Relaxed surfaces of Na6MgCd8Al8P16 (P1)

Miller indices refer to the conventional cell with roughly a = 7.1 Å, b = 10.8 Å, c = 11.0 Å, alpha = 98.8°, beta = 90.9°, gamma = 90.0°. A slab's termination, or an adsorbate's site, needn't be the most stable one. Unless it was free, the lattice is the bulk crystal's, which may come from another functional.

A (011) slab (16 Al, 16 Cd, 2 Mg, 12 Na and 32 P atoms), relaxed in r2SCAN with the first 39 atoms held:
78
Lattice="7.0877 0 0 0.1652 16.516 0 0 0 29.0971" pbc="T T F"
Al 4.083 5.475 11.818
Cd 4.138 9.114 11.831
Al 0.662 7.322 11.858
Al 4.206 13.596 11.977
Al 0.72 15.574 11.988
Cd 0.658 11.651 12.064
Cd 3.991 1.048 12.274
Cd 0.601 3.361 12.297
P 6.651 9.337 12.502
P 3.192 11.513 12.501
P 3.114 3.417 12.562
P 6.57 1.064 12.69
P 6.36 5.533 12.662
P 2.82 7.2 12.781
P 6.432 13.807 12.885
P 2.936 15.404 12.901
Na 1.879 9.388 14.438
Na 5.308 3.324 14.485
Na 5.31 7.449 14.543
Na 5.394 11.398 14.49
Na 1.781 5.254 14.608
Na 1.768 13.159 14.574
Mg 5.968 15.88 14.556
Cd 3.006 15.727 15.691
P 4.307 1.244 16.245
P 0.711 2.979 16.338
P 4.296 9.537 16.434
P 0.743 11.158 16.459
P 4.015 13.421 16.494
P 0.586 15.61 16.467
P 4.008 5.127 16.62
P 0.486 7.376 16.646
Cd 6.515 5.089 16.949
Cd 2.998 7.443 16.932
Cd 6.53 13.299 16.973
Al 2.951 3.057 17.135
Al 6.521 1.149 17.161
Al 3.004 11.384 17.233
Al 6.495 9.376 17.305
Na 5.415 3.16 7.76
Na 1.663 5.28 7.847
P 4.433 9.692 9.167
P 0.714 3.012 9.348
P 0.865 11.326 9.33
P 4.25 1.351 9.407
P 4.014 5.216 9.377
P 0.56 7.431 9.432
Cd 3.074 7.651 9.365
Cd 6.641 13.424 9.403
Cd 3.1 15.762 9.389
P 4.156 13.525 9.602
P 0.623 15.697 9.624
Cd 6.527 5.178 9.944
Al 6.638 9.504 9.991
Al 3.114 11.467 10.01
Al 2.972 3.188 10.147
Al 6.477 1.172 10.172
Cd 4.002 0.814 18.847
Al 4.069 13.627 18.881
Al 0.661 15.504 18.903
Al 4.056 5.168 19.021
Al 0.565 7.175 19.095
Cd 3.909 9.259 19.135
Cd 0.537 3.296 19.167
Cd 0.576 11.494 19.2
P 6.504 0.962 19.634
P 3.049 3.139 19.603
P 3.07 11.597 19.727
P 6.54 9.196 19.841
P 6.363 13.67 19.804
P 2.838 15.388 19.879
P 6.317 5.365 19.956
P 2.817 7.043 19.963
Mg 5.14 7.283 20.836
Na 1.763 1.225 21.198
Na 5.34 11.437 21.325
Na 5.261 15.708 21.353
Na 1.674 13.447 21.458

A (011) slab (16 Al, 16 Cd, 2 Mg, 12 Na and 32 P atoms), relaxed in r2SCAN with the first 39 atoms held:
78
Lattice="7.0877 0 0 0.1652 16.516 0 0 0 28.9454" pbc="T T F"
Al 4.083 5.475 11.7
Al 0.662 7.322 11.74
Cd 4.138 9.114 11.713
Cd 0.658 11.651 11.946
Al 4.206 13.596 11.859
Al 0.72 15.574 11.87
Cd 3.991 1.048 12.156
Cd 0.601 3.361 12.179
P 3.114 3.417 12.444
P 6.651 9.337 12.384
P 3.192 11.513 12.383
P 6.36 5.533 12.544
P 6.57 1.064 12.572
P 2.82 7.2 12.663
P 6.432 13.807 12.767
P 2.936 15.404 12.783
Na 1.879 9.388 14.32
Na 5.308 3.324 14.367
Na 5.31 7.449 14.425
Na 5.394 11.398 14.372
Mg 5.968 15.88 14.438
Na 1.781 5.254 14.49
Na 1.768 13.159 14.456
Cd 3.006 15.727 15.573
P 4.307 1.244 16.127
P 0.711 2.979 16.22
P 4.296 9.537 16.316
P 0.743 11.158 16.341
P 0.586 15.61 16.349
P 4.015 13.421 16.376
P 4.008 5.127 16.502
P 0.486 7.376 16.528
Cd 6.515 5.089 16.831
Cd 2.998 7.443 16.814
Cd 6.53 13.299 16.855
Al 6.521 1.149 17.043
Al 2.951 3.057 17.017
Al 3.004 11.384 17.115
Al 6.495 9.376 17.187
Na 1.944 13.493 7.616
Cd 3.033 7.58 9.049
P 4.393 9.671 9.063
P 0.854 11.351 9.178
P 4.319 1.436 9.251
Cd 6.536 5.182 9.319
P 4.024 5.287 9.327
P 0.555 7.444 9.349
P 0.736 3.042 9.422
Cd 6.566 13.428 9.537
P 4.093 13.541 9.462
P 0.65 15.69 9.485
Cd 3.16 15.921 9.507
Al 6.618 9.487 9.863
Al 6.494 1.211 10.039
Al 3.026 3.259 9.966
Al 3.105 11.43 9.953
Cd 3.916 0.678 18.673
Al 4.055 13.611 18.771
Al 0.648 15.446 18.827
Cd 0.527 3.236 18.942
Al 4.032 5.21 18.879
Al 0.57 7.23 18.949
Cd 3.982 9.277 19.038
Cd 0.613 11.564 19.201
P 6.454 0.958 19.525
P 3.032 3.157 19.541
P 3.082 11.575 19.576
P 6.555 9.196 19.73
P 6.32 13.673 19.67
P 6.32 5.375 19.813
P 2.834 7.064 19.832
P 2.798 15.33 19.805
Mg 5.165 7.309 20.978
Na 1.729 1.076 21.152
Na 5.28 3.06 21.248
Na 5.32 11.451 21.205
Na 5.208 15.625 21.26
Na 1.683 5.094 21.469

A (111) slab (24 Al, 24 Cd, 3 Mg, 18 Na and 48 P atoms), relaxed in r2SCAN with the first 58 atoms held:
117
Lattice="12.9126 0 0 2.586 12.8906 0 0 0 29.6933" pbc="T T F"
P 8.494 8.272 11.821
P 0.758 1.906 11.93
P 10.856 4.633 11.853
P 5.826 10.978 11.898
Al 6.184 8.616 12.034
Cd 8.456 5.773 12.057
Al 11.326 2.328 12.177
Na 13.813 4.911 12.316
Na 11.3 7.727 12.323
Cd 3.692 12.292 12.326
Cd 8.724 0.386 12.419
Cd 3.582 6.909 12.389
Na 8.839 11.054 12.404
Al 6.353 3.534 12.601
Al 14.221 10.115 12.627
P 4.134 4.376 12.816
P 6.354 1.174 12.9
P 12.006 10.889 12.931
P 14.147 7.756 12.951
Cd 2.452 2.849 13.962
P 5.433 7.91 14.234
P 7.585 4.756 14.298
P 10.735 1.555 14.385
P 2.514 11.295 14.433
Al 5.357 5.539 14.625
Cd 8.203 2.272 14.739
Al 13.188 12.058 14.701
Na 10.665 4.599 14.815
Na 8.25 7.725 14.822
Na 5.617 10.901 14.808
Cd 3.133 8.833 14.923
Cd 10.826 9.826 14.898
Al 5.61 0.449 15.04
Al 13.473 6.897 15.088
Mg 0.301 0.89 15.234
P 13.796 4.534 15.259
P 3.233 0.851 15.372
P 11.16 7.394 15.441
P 8.639 11.028 15.401
P 6.964 1.425 16.832
P 4.602 5.063 16.8
P 1.934 7.769 16.877
P 12.365 11.588 16.909
Cd 4.564 2.564 17.036
Al 2.292 5.407 17.013
Al 10.02 12.009 17.156
Na 9.921 1.702 17.294
Na 7.407 4.519 17.302
Cd 12.713 9.083 17.304
Cd 12.602 3.7 17.368
Na 4.947 7.845 17.383
Cd 7.418 10.067 17.398
Al 2.461 0.325 17.58
Al 10.329 6.906 17.606
P 0.242 1.167 17.794
P 10.255 4.547 17.93
P 8.114 7.68 17.909
P 5.048 10.855 17.879
Na 10.494 1.659 7.438
P 10.314 4.441 7.845
P 8.123 7.855 7.789
P 4.977 10.918 7.804
P 0.397 1.385 7.938
Cd 12.811 3.915 7.925
Al 10.092 6.76 8.032
Cd 7.397 10.413 7.998
Al 2.413 0.284 8.146
P 11.582 8.091 9.169
P 3.857 1.71 9.279
P 1.746 4.865 9.437
Cd 6.755 6.526 9.396
P 9.332 11.32 9.38
Na 6.991 1.325 9.607
Na 1.821 7.875 9.554
Al 9.327 8.933 9.681
Cd 12.173 0.141 9.847
Al 1.644 2.498 9.806
Na 12.121 10.869 9.87
Al 9.558 3.711 10.02
Al 4.48 10.17 10.016
Cd 12.256 5.82 10.052
Mg 4.226 4.168 10.205
P 7.122 4.116 10.335
P 4.738 7.785 10.283
P 9.942 1.367 10.378
P 2.145 10.623 10.465
Cd 7.232 12.476 10.451
Cd 14.072 12.572 18.924
P 1.519 4.708 19.208
P 3.699 1.549 19.307
P 11.525 8.067 19.439
P 9.441 11.223 19.427
Al 1.456 2.358 19.611
Cd 6.632 6.476 19.573
Na 6.891 1.429 19.75
Al 9.259 8.794 19.732
Mg 12.033 10.64 19.726
Cd 6.842 11.918 19.725
Na 4.278 4.505 19.858
Na 1.737 7.646 19.879
Al 4.108 10.07 19.941
Al 9.401 3.675 20.013
Cd 12.141 5.551 20.018
P 9.798 1.269 20.28
P 14.669 10.544 20.42
P 7.117 4.188 20.508
P 4.577 7.771 20.451
Al 11.384 2.39 21.478
Al 6.192 8.921 21.578
Cd 2.993 12.355 21.584
P 0.689 1.914 21.833
P 5.528 11.124 21.828
P 10.776 4.56 21.89
Cd 8.551 5.827 21.88
P 8.411 8.343 21.933
Na 3.256 1.083 22.152
Na 8.63 11.032 22.271

A (1-40) slab (40 Al, 40 Cd, 5 Mg, 30 Na and 80 P atoms), relaxed in r2SCAN with the first 78 atoms held:
195
Lattice="10.965 0 0 2.0827 30.2605 0 0 0 28.2097" pbc="T T F"
P 8.167 0.879 11.825
P 9.922 4.71 11.955
P 3.629 16.048 11.972
P 5.374 19.938 11.997
P 8.405 27.165 12.003
P 1.784 12.008 12.192
P 7.129 23.5 12.245
P 11.431 8.339 12.301
Al 9.056 24.9 12.257
Al 2.415 9.702 12.378
Cd 8.64 16.116 12.405
Al 7.421 21.12 12.354
Cd 1.942 1.067 12.542
Na 6.789 3.567 12.478
Al 0.887 6.004 12.476
Na 8.56 7.327 12.524
Na 10.01 11.11 12.531
Cd 10.448 20.083 12.526
Cd 10.345 28.695 12.465
Cd 10.126 2.28 12.628
Cd 5.737 17.477 12.616
Mg 2.215 18.117 12.566
Na 5.711 26.276 12.64
Al 6.664 12.534 12.687
Na 4.369 22.632 12.729
Al 11.836 23.809 12.729
P 2.82 25.23 12.681
Al 2.43 27.611 12.671
Na 7.267 30.015 12.661
Al 5.223 8.691 12.827
P 7.13 10.155 12.854
Cd 3.785 5.058 12.981
P 5.88 6.441 13.005
P 1.557 21.519 12.964
P 8.731 13.678 13.068
P 10.665 17.551 13.129
P 4.374 28.865 13.209
P 4.008 2.471 13.254
Cd 3.002 13.974 13.307
P 10.141 24.507 14.322
P 3.52 9.416 14.47
P 5.265 13.306 14.494
P 8.296 20.533 14.501
P 11.896 28.339 14.453
P 1.676 5.376 14.69
P 7.02 16.868 14.743
P 0.357 1.707 14.798
Al 8.947 18.268 14.755
Al 2.306 3.07 14.876
Cd 8.532 9.483 14.903
Al 7.312 14.488 14.851
Na 8.451 0.694 15.021
Na 9.901 4.478 15.029
Cd 10.339 13.451 15.024
Cd 10.236 22.063 14.963
Cd 3.916 24.695 15.04
Na 8.762 27.195 14.976
Al 2.861 29.632 14.974
Cd 5.629 10.845 15.113
Mg 2.106 11.485 15.063
Na 5.603 19.644 15.138
Cd 12.099 25.909 15.126
Al 6.555 5.902 15.184
Na 4.26 16 15.227
Al 11.727 17.177 15.226
P 2.711 18.598 15.179
Al 2.321 20.979 15.169
Na 7.158 23.383 15.159
Al 5.114 2.059 15.325
P 7.021 3.523 15.352
P 1.448 14.886 15.462
Cd 5.759 28.686 15.478
P 7.853 30.07 15.502
P 8.622 7.046 15.566
P 10.557 10.919 15.627
P 4.265 22.233 15.707
Cd 2.893 7.342 15.804
P 5.982 26.1 15.751
P 1 8.171 7.607
Na 6.54 16.989 7.564
Na 8.563 20.626 7.692
P 7.391 23.303 7.697
Na 10.211 24.361 7.701
Na 4.986 13.062 7.816
Cd 8.925 29.385 7.773
P 10.609 4.493 7.914
Cd 2.006 14.314 7.882
P 9.011 26.883 7.934
Mg 10.904 2.03 7.953
P 5.939 19.741 7.962
P 8.77 0.717 8.098
Cd 8.309 3.414 8.101
Al 10.147 6.834 8.101
Al 7.114 25.578 8.101
Al 11.628 10.398 8.156
P 2.466 11.843 8.199
P 4.084 15.832 8.222
Al 5.494 21.992 8.283
Cd 3.824 18.48 8.506
P 8.201 7.543 9.087
P 3.623 22.823 9.33
P 9.932 11.351 9.38
P 5.492 26.559 9.351
P 6.286 3.613 9.511
P 7.196 30.123 9.543
P 11.396 14.991 9.737
Al 6.956 1.365 9.859
Cd 2.049 7.701 9.926
P 1.753 18.688 9.893
Al 7.505 27.768 9.884
Na 5.1 6.404 9.993
Na 7.015 10.201 9.954
Al 0.879 12.64 10.044
Al 2.344 16.369 10.012
Cd 8.618 22.799 10.02
Na 4.357 29.155 10
Na 3.696 2.618 10.108
Na 8.702 13.897 10.063
Na 10.129 17.6 10.085
Cd 10.492 26.731 10.089
Al 9.822 0.138 10.196
P 0.84 1.595 10.219
Al 0.417 4.053 10.188
Cd 10.081 8.906 10.235
Al 6.743 19.176 10.193
Mg 2.434 24.98 10.21
Cd 8.037 5.356 10.322
Al 5.25 15.345 10.302
P 7.217 16.796 10.281
Cd 5.597 24.183 10.337
P 12.601 28.103 10.445
Cd 3.862 11.646 10.489
P 5.957 13.09 10.459
P 8.835 20.308 10.512
P 10.796 24.176 10.566
P 2.381 5.239 10.721
P 4.118 9.075 10.755
Cd 3.048 20.728 10.829
P 10.051 17.884 16.828
P 11.795 21.7 16.941
P 3.393 2.84 17.034
P 5.181 6.693 17.021
P 8.238 13.904 17.001
P 3.61 29.01 17.138
Cd 8.792 2.719 17.199
Cd 10.463 6.751 17.201
Mg 1.74 4.806 17.253
P 6.937 10.243 17.255
Al 8.895 11.626 17.337
P 2.364 25.317 17.275
Al 7.262 7.893 17.403
Cd 3.98 18.099 17.405
Al 2.795 22.949 17.533
Al 4.315 26.72 17.45
Cd 5.627 4.202 17.56
Al 0.754 10.425 17.647
P 2.688 11.922 17.595
Al 2.338 14.329 17.575
Cd 10.1 15.465 17.649
Cd 5.953 21.762 17.591
Al 8.704 29.487 17.64
Na 5.541 12.947 17.651
Na 7.048 16.693 17.749
Na 8.819 20.592 17.711
Na 4.153 9.512 17.802
Al 7.152 25.658 17.794
Cd 3.23 0.392 17.871
Cd 11.893 19.332 17.87
Na 10.478 24.396 17.922
P 9.079 27.147 17.943
Na 11.912 27.988 17.935
P 1.444 8.129 18.096
P 4.316 15.553 18.138
P 8.629 0.399 18.207
P 7.8 23.414 18.17
P 10.471 4.297 18.306
P 6.017 19.358 18.395
Al 8.572 5.111 19.305
Al 7.004 1.448 19.383
P 10.049 11.092 19.354
Al 2.67 16.483 19.418
Al 4.129 20.176 19.439
Cd 10.174 8.605 19.506
Cd 0.967 12.657 19.547
P 11.814 15.106 19.469
P 5.415 26.339 19.486
P 5.122 0.123 19.582
P 8.051 7.317 19.619
Cd 5.61 23.819 19.616
P 3.545 22.394 19.704
Cd 7.341 27.874 19.735
P 2.353 18.716 19.847
P 6.751 3.711 19.879
Na 5.488 6.422 19.927
Na 4.035 2.645 20.057

A (001) slab (8 Al, 8 Cd, 1 Mg, 6 Na and 16 P atoms), relaxed in r2SCAN with the first 14 atoms held:
39
Lattice="7.0877 0 0 -0.0033 10.7913 0 0 0 25.0711" pbc="T T F"
Na 5.313 4.132 10.549
P 4.299 6.949 10.606
Al 6.498 7.398 11.369
Cd 0.601 10.365 11.535
P 3.114 10.581 11.699
Na 1.784 2.518 12.037
P 0.489 5.457 12.184
Cd 3.001 5.695 12.356
Cd 3.991 8.604 13.035
Na 5.311 0.981 13.211
P 6.57 8.889 13.339
P 4.011 3.742 13.639
Cd 6.519 3.929 13.913
Al 0.555 6.915 14.125
P 6.745 4.208 7.356
Cd 4.507 3.372 7.666
Na 5.7 6.882 7.965
P 3.895 9.956 8.007
Al 0.492 2.605 8.718
Cd 6.253 9.893 8.773
P 2.747 2.802 9.274
Na 1.751 5.552 9.266
P 0.77 8.175 9.57
Al 3.966 0.797 9.713
Al 3.05 8.877 9.918
P 6.319 1.403 10.277
P 2.777 7.398 14.916
P 0.804 2.084 15.018
Al 4.025 5.408 15.478
Al 3.141 2.574 15.601
P 4.386 0.555 15.86
P 6.268 6.167 15.945
Mg 5.838 8.758 15.862
Cd 2.455 9.788 16.261
Al 6.615 0.739 16.419
Cd 0.823 4.304 16.548
P 3.194 4.23 17.315
P 0.336 9.769 17.563
Na 1.421 7.078 17.727
